Relaxed structures: P4/nmm BaZrN2(001) on Fm-3m NaBr(100)

5 cells of BaZrN2(001) on 5 of NaBr(100), with [1-20] along [01-3]; the film is strained by +0.1% and +0.1% in the plane and +0.1% along its normal. The learned potential PET-MAD placed the film on the substrate, for up to three pairs of terminations. DFT then relaxed up to 6 Å on each side of the interface, with the rest of the substrate held and the rest of the film rigid, and the same atoms of each slab alone.

The interface (30 Ba, 35 Br, 60 N, 35 Na and 30 Zr atoms), relaxed in r2SCAN+rVV10:
190
Lattice="4.165 8.3299 0 -8.3299 4.165 0 0 0 57.6" pbc="T T F"
Br -2.081 2.077 6.765
Br -6.246 6.242 6.765
Br -2.081 6.242 6.765
Br 2.084 6.242 6.765
Br -2.081 10.407 6.765
Na -4.162 4.162 6.895
Na 0.003 4.162 6.895
Na -4.162 8.327 6.895
Na 0.003 8.327 6.895
Na -4.162 12.492 6.895
Na -2.074 2.085 9.756
Br -4.165 4.162 9.793
Br 0 4.162 9.793
Na -6.239 6.25 9.756
Na -2.074 6.25 9.756
Na 2.091 6.25 9.756
Br -4.165 8.327 9.793
Br 0 8.327 9.793
Na -2.074 10.415 9.756
Br -4.165 12.492 9.793
Na 0 0 12.726
Br -2.083 2.083 12.726
Na -4.165 4.165 12.726
Na 0 4.165 12.726
Br -6.247 6.247 12.726
Br -2.083 6.247 12.726
Br 2.083 6.247 12.726
Na -4.165 8.33 12.726
Na 0 8.33 12.726
Br -2.083 10.412 12.726
Br 0 0 15.671
Na -2.083 2.083 15.671
Br -4.165 4.165 15.671
Br 0 4.165 15.671
Na -6.247 6.247 15.671
Na -2.083 6.247 15.671
Na 2.083 6.247 15.671
Br -4.165 8.33 15.671
Br 0 8.33 15.671
Na -2.083 10.412 15.671
Na 0 0 18.616
Br -2.083 2.083 18.616
Na -4.165 4.165 18.616
Na 0 4.165 18.616
Br -6.247 6.247 18.616
Br -2.083 6.247 18.616
Br 2.083 6.247 18.616
Na -4.165 8.33 18.616
Na 0 8.33 18.616
Br -2.083 10.412 18.616
Na -2.082 2.077 21.54
Br -4.165 8.324 21.542
Br -4.18 4.134 21.572
Br -8.316 4.19 21.583
Br -0.03 4.177 21.578
Na -6.204 6.296 21.647
Na -2.132 6.29 21.64
Br 0.026 8.313 21.576
Na -2.132 10.359 21.644
Na 2.134 6.197 21.651
Na -4.2 4.089 24.417
Na -8.295 4.221 24.45
Na -0.068 4.193 24.437
Na 0.064 8.289 24.429
Br -2.084 2.072 24.554
Br 2.104 6.162 24.678
Br -6.179 6.256 24.683
Br -2.097 6.302 24.678
Br -2.154 10.387 24.677
Na -4.154 8.286 25.651
Ba -2.066 1.991 27.988
Ba 1.258 4.581 28.007
Ba -4.657 5.306 28.009
Ba -1.205 7.71 28.008
Ba -3.621 11.174 28.008
N -4.147 8.244 28.142
N -4.946 2.5 28.28
N -1.547 4.881 28.276
N -7.496 5.64 28.277
N 1.592 7.429 28.281
Zr -1.633 4.892 30.243
Zr -7.484 5.728 30.244
Zr 1.682 7.414 30.246
Zr -4.141 8.238 30.159
Zr -0.797 10.742 30.246
N -2.896 6.583 30.914
N -5.794 6.991 30.915
N -2.488 9.481 30.919
N -5.386 9.888 30.921
N -0.386 3.235 30.99
N -3.305 3.661 30.992
N -6.223 4.071 30.986
N 0.023 6.152 30.987
N 3.355 8.646 30.992
N 0.434 9.071 30.995
Zr -2.058 1.988 31.704
Zr 1.283 4.484 31.69
Zr -4.555 5.33 31.689
Zr -1.235 7.821 31.69
Zr -3.727 11.142 31.69
N -2.058 1.988 33.68
N 1.274 4.487 33.68
N -4.557 5.32 33.68
N -1.225 7.819 33.68
N -3.724 11.151 33.68
Ba -1.642 4.904 33.866
Ba -7.473 5.737 33.866
Ba 1.69 7.403 33.866
Ba -4.141 8.236 33.866
Ba -0.809 10.735 33.866
Ba -2.059 1.988 36.413
Ba 1.273 4.487 36.413
Ba -4.558 5.32 36.413
Ba -1.226 7.819 36.413
Ba -3.725 11.151 36.413
N -1.642 4.903 36.6
N -7.473 5.736 36.6
N 1.69 7.402 36.6
N -4.141 8.235 36.6
N -0.809 10.734 36.6
Zr -1.643 4.903 38.592
Zr -7.474 5.736 38.592
Zr 1.689 7.402 38.592
Zr -4.142 8.235 38.592
Zr -0.81 10.734 38.592
N -0.393 3.236 39.327
N -3.31 3.655 39.326
N -6.224 4.069 39.327
N 0.022 6.153 39.326
N -2.892 6.569 39.327
N -5.809 6.987 39.326
N 3.354 8.652 39.326
N 0.44 9.067 39.327
N -2.477 9.485 39.326
N -5.391 9.9 39.327
Zr -2.06 1.989 40.062
Zr 1.272 4.488 40.062
Zr -4.559 5.321 40.062
Zr -1.227 7.82 40.062
Zr -3.726 11.152 40.062
N -2.058 1.988 42.053
N 1.274 4.487 42.053
N -4.557 5.32 42.053
N -1.225 7.819 42.053
N -3.724 11.151 42.053
Ba -1.642 4.904 42.239
Ba -7.473 5.737 42.239
Ba 1.69 7.403 42.239
Ba -4.141 8.236 42.239
Ba -0.809 10.735 42.239
Ba -2.059 1.988 44.786
Ba 1.273 4.487 44.786
Ba -4.558 5.32 44.786
Ba -1.226 7.819 44.786
Ba -3.725 11.151 44.786
N -1.642 4.903 44.973
N -7.473 5.736 44.973
N 1.69 7.402 44.973
N -4.141 8.235 44.973
N -0.809 10.734 44.973
Zr -1.642 4.902 46.961
Zr -7.473 5.735 46.961
Zr 1.69 7.401 46.961
Zr -4.141 8.234 46.961
Zr -0.809 10.733 46.961
N -0.392 3.233 47.681
N -3.308 3.65 47.681
N -6.223 4.066 47.681
N 0.023 6.149 47.681
N -2.891 6.565 47.681
N -5.808 6.982 47.681
N 3.355 8.648 47.681
N 0.441 9.064 47.681
N -2.476 9.481 47.681
N -5.39 9.897 47.681
Zr -2.059 1.985 48.414
Zr 1.273 4.484 48.414
Zr -4.558 5.317 48.414
Zr -1.226 7.816 48.414
Zr -3.725 11.148 48.414
N -2.054 1.982 50.389
N 1.278 4.481 50.389
N -4.553 5.314 50.389
N -1.221 7.813 50.389
N -3.72 11.145 50.389
Ba -1.633 4.903 50.73
Ba -7.464 5.736 50.73
Ba 1.699 7.402 50.73
Ba -4.132 8.235 50.73
Ba -0.8 10.734 50.73

The strained slab of P4/nmm BaZrN2(001) alone (30 Ba, 60 N and 30 Zr atoms), relaxed in r2SCAN+rVV10:
120
Lattice="4.165 8.3299 0 -8.3299 4.165 0 0 0 35.84" pbc="T T F"
Ba -2.032 1.996 6.601
Ba 1.296 4.498 6.602
Ba -4.534 5.332 6.602
Ba -1.201 7.826 6.603
Ba -3.697 11.159 6.602
N -1.648 4.896 6.858
N -7.482 5.729 6.858
N 1.681 7.395 6.858
N -4.149 8.226 6.858
N -0.819 10.728 6.858
Zr -1.639 4.902 8.831
Zr -7.47 5.735 8.831
Zr 1.693 7.401 8.831
Zr -4.138 8.234 8.831
Zr -0.806 10.733 8.831
N -0.391 3.235 9.566
N -3.306 3.652 9.566
N -6.222 4.068 9.565
N 0.026 6.151 9.565
N -2.89 6.567 9.565
N -5.805 6.984 9.565
N 3.358 8.65 9.565
N 0.442 9.066 9.565
N -2.472 9.483 9.565
N -5.389 9.899 9.565
Zr -2.057 1.986 10.296
Zr 1.275 4.485 10.295
Zr -4.556 5.318 10.295
Zr -1.224 7.817 10.295
Zr -3.723 11.149 10.295
N -2.058 1.985 12.283
N 1.274 4.484 12.283
N -4.557 5.317 12.283
N -1.225 7.816 12.283
N -3.724 11.148 12.283
Ba -1.642 4.902 12.47
Ba -7.473 5.735 12.47
Ba 1.69 7.401 12.47
Ba -4.141 8.234 12.47
Ba -0.809 10.733 12.47
Ba -2.059 1.986 15.017
Ba 1.273 4.485 15.017
Ba -4.558 5.318 15.017
Ba -1.226 7.817 15.017
Ba -3.725 11.149 15.017
N -1.642 4.901 15.204
N -7.473 5.734 15.204
N 1.69 7.4 15.204
N -4.141 8.233 15.204
N -0.809 10.732 15.204
Zr -1.643 4.9 17.196
Zr -7.474 5.733 17.196
Zr 1.689 7.399 17.196
Zr -4.142 8.232 17.196
Zr -0.81 10.731 17.196
N -0.393 3.234 17.931
N -3.31 3.652 17.929
N -6.224 4.067 17.931
N 0.022 6.151 17.929
N -2.892 6.566 17.931
N -5.809 6.984 17.929
N 3.354 8.65 17.929
N 0.44 9.065 17.931
N -2.477 9.483 17.929
N -5.391 9.898 17.931
Zr -2.06 1.986 18.665
Zr 1.272 4.485 18.665
Zr -4.559 5.318 18.665
Zr -1.227 7.817 18.665
Zr -3.726 11.149 18.665
N -2.058 1.985 20.656
N 1.274 4.484 20.656
N -4.557 5.317 20.656
N -1.225 7.816 20.656
N -3.724 11.148 20.656
Ba -1.642 4.902 20.843
Ba -7.473 5.735 20.843
Ba 1.69 7.401 20.843
Ba -4.141 8.234 20.843
Ba -0.809 10.733 20.843
Ba -2.059 1.986 23.39
Ba 1.273 4.485 23.39
Ba -4.558 5.318 23.39
Ba -1.226 7.817 23.39
Ba -3.725 11.149 23.39
N -1.642 4.901 23.577
N -7.473 5.734 23.577
N 1.69 7.4 23.577
N -4.141 8.233 23.577
N -0.809 10.732 23.577
Zr -1.642 4.899 25.565
Zr -7.473 5.732 25.565
Zr 1.69 7.398 25.565
Zr -4.141 8.231 25.565
Zr -0.809 10.73 25.565
N -0.392 3.23 26.284
N -3.309 3.647 26.284
N -6.223 4.063 26.284
N 0.023 6.146 26.284
N -2.891 6.562 26.284
N -5.808 6.979 26.284
N 3.355 8.645 26.284
N 0.441 9.061 26.284
N -2.476 9.478 26.284
N -5.39 9.894 26.284
Zr -2.059 1.983 27.017
Zr 1.273 4.482 27.017
Zr -4.558 5.315 27.017
Zr -1.226 7.814 27.017
Zr -3.725 11.146 27.017
N -2.054 1.98 28.992
N 1.278 4.479 28.992
N -4.553 5.312 28.992
N -1.221 7.811 28.992
N -3.72 11.143 28.992
Ba -1.633 4.9 29.333
Ba -7.464 5.733 29.333
Ba 1.699 7.399 29.333
Ba -4.132 8.232 29.333
Ba -0.8 10.731 29.333
